Relaxed structures: Fm-3m KF(100) on C2/c CaGa4O7(110)

6 cells of KF(100) on 2 of CaGa4O7(110), with [03-1] along [1-12]; the film is strained by +4.9% and +0.0% in the plane and −0.7% along its normal. The learned potential PET-MAD placed the film on the substrate, for up to three pairs of terminations. DFT then relaxed up to 6 Å on each side of the interface, with the rest of the substrate held and the rest of the film rigid, and the same atoms of each slab alone.

The interface (12 Ca, 42 F, 48 Ga, 42 K and 84 O atoms), relaxed in r2SCAN+rVV10:
228
Lattice="3.9362 7.8005 0 -7.3011 7.8005 0 0 0 53.76" pbc="T T F"
O -2.356 6.097 7.246
O -4.038 13.897 7.246
Ga -0.853 5.439 7.859
O -4.722 9.765 7.94
O 0.896 9.765 7.94
Ga -2.536 13.24 7.859
O -5.224 6.653 8.183
O 0.395 6.653 8.183
Ca -6.477 8.629 8.36
Ca -0.859 8.629 8.36
O -0.76 3.865 8.722
Ga -3.505 6.284 8.672
Ga 2.114 6.284 8.672
O -2.443 11.666 8.722
Ga -2.488 3.064 9.171
Ga -4.17 10.865 9.171
O -3.587 4.598 9.543
O 2.031 4.598 9.543
O -2.596 7.569 9.597
O 3.022 7.569 9.597
Ga 0.437 3.843 10.191
Ga -1.245 11.643 10.191
O 0.767 2.062 10.355
O -0.915 9.863 10.355
O -2.018 2.489 10.873
O -3.701 10.289 10.873
Ga -3.188 8.533 11.005
Ga 2.43 8.533 11.005
O -0.192 4.8 11.575
O -4.833 7.767 11.554
O 0.786 7.767 11.554
O -1.875 12.601 11.575
Ga -5.997 9.16 11.959
Ga -0.378 9.16 11.959
O -0.354 0.642 12.48
Ga -4.955 6.132 12.464
Ga 0.664 6.132 12.464
O -2.037 8.443 12.48
Ca -1.96 3.85 12.765
Ca -3.643 11.65 12.765
O -3.227 5.764 12.956
O 2.391 5.764 12.956
O -5.411 10.242 13.275
O 0.207 10.242 13.275
Ga -2.146 7.047 13.736
Ga 3.473 7.047 13.736
O -6.036 6.465 13.928
O -0.418 6.465 13.928
O -0.693 3.424 14.642
O -2.376 11.224 14.642
Ga 1.034 2.841 14.834
Ga -0.648 10.642 14.834
O -3.001 7.447 15.296
O 2.618 7.447 15.296
O -3.503 4.124 15.614
O -5.185 11.925 15.614
Ca -4.77 6.039 15.805
Ca 0.849 6.039 15.805
Ga -1.775 3.757 16.106
O -6.376 9.246 16.091
O -0.757 9.246 16.091
Ga -3.458 11.557 16.106
Ga -2.408 8.514 16.625
Ga 3.211 8.514 16.625
O -1.884 2.123 17.031
O -0.92 5.11 16.979
O -3.567 9.924 17.031
O -2.602 12.91 16.979
Ga -5.217 9.184 17.556
Ga 0.402 9.184 17.556
O -4.77 7.409 17.707
O 0.849 7.409 17.707
O -1.96 7.808 18.261
O 3.658 7.808 18.261
Ga -1.513 6.032 18.412
Ga -3.195 13.833 18.412
O -3.163 5.293 18.938
O 2.455 5.293 18.938
O -5.81 10.107 18.99
O -0.192 10.107 18.99
Ga -4.322 6.703 19.343
Ga 1.296 6.703 19.343
Ga -3.272 3.66 19.863
O -0.354 5.971 19.878
Ga -4.955 11.46 19.863
O -2.036 13.771 19.878
Ca -0.278 1.378 20.164
Ca -1.96 9.178 20.164
O -1.545 3.292 20.354
O -3.227 11.093 20.354
O -3.729 7.77 20.673
O 1.89 7.77 20.673
Ga -0.463 4.575 21.134
Ga -2.145 12.376 21.134
O 1.265 3.993 21.327
O -0.418 11.793 21.327
O -6.312 8.752 22.04
O -0.693 8.752 22.04
Ga -4.584 8.17 22.233
Ga 1.034 8.17 22.233
O -1.318 4.974 22.694
O -3.001 12.775 22.694
O -3.503 9.453 23.013
O 2.116 9.453 23.013
Ca -3.087 3.567 23.203
Ca -4.77 11.367 23.203
Ga -0.095 1.287 23.494
O -4.673 6.752 23.453
O 0.924 6.774 23.466
Ga -1.779 9.08 23.509
Ga -0.729 6.06 23.995
Ga -2.396 13.854 24.002
O 0.751 2.624 24.389
O -1.905 7.441 24.436
O 3.747 7.453 24.4
O -0.904 10.417 24.391
Ga 2.108 6.692 24.907
Ga -3.565 6.661 24.956
O -3.061 4.908 25.15
O -4.749 12.731 25.061
O -0.266 5.328 25.604
O -1.887 13.184 25.624
Ga 0.132 3.555 25.799
Ga -1.486 11.414 25.779
O 1.524 7.603 26.336
O -3.151 10.667 26.269
O -1.482 2.788 26.407
O -4.181 7.611 26.36
Ga -4.285 12.125 26.736
Ga -2.549 4.311 26.828
Ga -3.305 9.008 27.121
O 1.307 3.565 27.254
Ga 2.308 8.939 27.292
O -0.349 11.376 27.297
Ca -0.347 6.727 27.426
O -1.608 8.592 27.642
Ca -5.956 6.68 27.677
O 0.071 0.857 27.975
O -3.704 13.16 28.025
O -1.852 5.241 28.164
Ga -0.502 9.855 28.313
Ga -5.995 9.928 28.393
O 1.039 8.967 28.629
O -4.33 9.325 28.588
F -1.248 10.394 29.942
F -5.567 6.507 29.99
F 1.085 2.59 30.197
K -3.513 4.729 30.252
K -3.713 12.388 30.378
K -0.363 4.651 30.568
K 3.264 8.335 30.568
K -3.69 8.219 30.702
F 1.69 6.294 30.913
F -2.075 2.706 31.033
F -1.81 6.677 31.014
K 0.138 8.356 31.015
F -3.661 12.258 33.245
F -0.223 0.583 33.3
K -5.739 6.467 33.307
F -3.837 8.496 33.31
K -5.701 10.388 33.293
F -0.131 4.521 33.414
F -3.966 4.581 33.363
K 1.77 6.402 33.42
K -1.825 10.41 33.392
K -2.059 2.642 33.457
K -1.979 6.441 33.465
F -0.064 8.461 33.503
K -0.248 0.63 36.007
F -2.074 2.58 36.007
K -3.899 4.53 36.007
K -0.153 4.53 36.007
F -5.724 6.481 36.007
F -1.979 6.481 36.007
F 1.767 6.481 36.007
K -3.804 8.431 36.007
K -0.058 8.431 36.007
F -5.629 10.381 36.007
F -1.883 10.381 36.007
K -3.709 12.331 36.007
F -0.248 0.63 38.627
K -2.074 2.58 38.627
F -3.899 4.53 38.627
F -0.153 4.53 38.627
K -5.724 6.481 38.627
K -1.979 6.481 38.627
K 1.767 6.481 38.627
F -3.804 8.431 38.627
F -0.058 8.431 38.627
K -5.629 10.381 38.627
K -1.883 10.381 38.627
F -3.709 12.331 38.627
K -0.248 0.63 41.247
F -2.074 2.58 41.247
K -3.899 4.53 41.247
K -0.153 4.53 41.247
F -5.724 6.481 41.247
F -1.979 6.481 41.247
F 1.767 6.481 41.247
K -3.804 8.431 41.247
K -0.058 8.431 41.247
F -5.629 10.381 41.247
F -1.883 10.381 41.247
K -3.709 12.331 41.247
F -0.25 0.631 43.883
K -2.064 2.588 43.871
F -3.901 4.531 43.883
F -0.155 4.531 43.883
K -5.714 6.488 43.871
K -1.968 6.489 43.871
K 1.777 6.489 43.871
F -3.806 8.431 43.883
F -0.06 8.431 43.883
K -5.619 10.389 43.871
K -1.873 10.389 43.871
F -3.71 12.332 43.883
K -0.248 0.63 46.493
F -2.074 2.578 46.473
K -3.899 4.53 46.493
K -0.153 4.53 46.493
F -5.725 6.478 46.473
F -1.979 6.478 46.473
F 1.767 6.478 46.473
K -3.803 8.43 46.493
K -0.058 8.43 46.493
F -5.629 10.379 46.473
F -1.884 10.379 46.473
K -3.708 12.331 46.493

The strained slab of Fm-3m KF(100) alone (42 F and 42 K atoms), relaxed in r2SCAN+rVV10:
84
Lattice="3.9362 7.8005 0 -7.3011 7.8005 0 0 0 28.8" pbc="T T F"
K -0.238 0.64 6.534
K -3.888 4.54 6.534
K -0.143 4.54 6.534
K -3.793 8.44 6.534
K -0.047 8.44 6.534
K -3.698 12.341 6.534
F -2.063 2.59 6.552
F -5.714 6.49 6.552
F -1.968 6.49 6.552
F 1.778 6.49 6.552
F -5.618 10.39 6.552
F -1.873 10.39 6.552
F -0.238 0.64 9.15
K -2.063 2.59 9.16
F -3.889 4.54 9.15
F -0.143 4.54 9.15
K -5.714 6.49 9.16
K -1.968 6.49 9.16
K 1.778 6.49 9.16
F -3.794 8.441 9.15
F -0.048 8.441 9.15
K -5.618 10.39 9.16
K -1.873 10.39 9.16
F -3.698 12.341 9.15
K -0.238 0.64 11.78
F -2.063 2.59 11.78
K -3.888 4.54 11.78
K -0.142 4.54 11.78
F -5.713 6.49 11.78
F -1.968 6.49 11.78
F 1.778 6.49 11.78
K -3.793 8.44 11.78
K -0.047 8.44 11.78
F -5.618 10.39 11.78
F -1.872 10.39 11.78
K -3.698 12.341 11.78
F -0.238 0.64 14.4
K -2.063 2.59 14.4
F -3.888 4.54 14.4
F -0.142 4.54 14.4
K -5.713 6.49 14.4
K -1.968 6.49 14.4
K 1.778 6.49 14.4
F -3.793 8.44 14.4
F -0.047 8.44 14.4
K -5.618 10.39 14.4
K -1.872 10.39 14.4
F -3.698 12.341 14.4
K -0.238 0.64 17.02
F -2.063 2.59 17.02
K -3.888 4.54 17.02
K -0.142 4.54 17.02
F -5.713 6.49 17.02
F -1.968 6.49 17.02
F 1.778 6.49 17.02
K -3.793 8.44 17.02
K -0.047 8.44 17.02
F -5.618 10.39 17.02
F -1.872 10.39 17.02
K -3.698 12.341 17.02
K -2.053 2.598 19.644
K -5.703 6.498 19.644
K -1.957 6.498 19.644
K 1.788 6.498 19.644
K -5.608 10.398 19.644
K -1.862 10.398 19.644
F -0.239 0.64 19.656
F -3.89 4.541 19.656
F -0.144 4.541 19.656
F -3.795 8.441 19.656
F -0.049 8.441 19.656
F -3.7 12.341 19.656
F -2.063 2.588 22.246
F -5.714 6.488 22.246
F -1.968 6.488 22.246
F 1.778 6.488 22.246
F -5.619 10.388 22.246
F -1.873 10.388 22.246
K -0.237 0.639 22.266
K -3.888 4.54 22.266
K -0.142 4.54 22.266
K -3.793 8.44 22.266
K -0.047 8.44 22.266
K -3.697 12.34 22.266
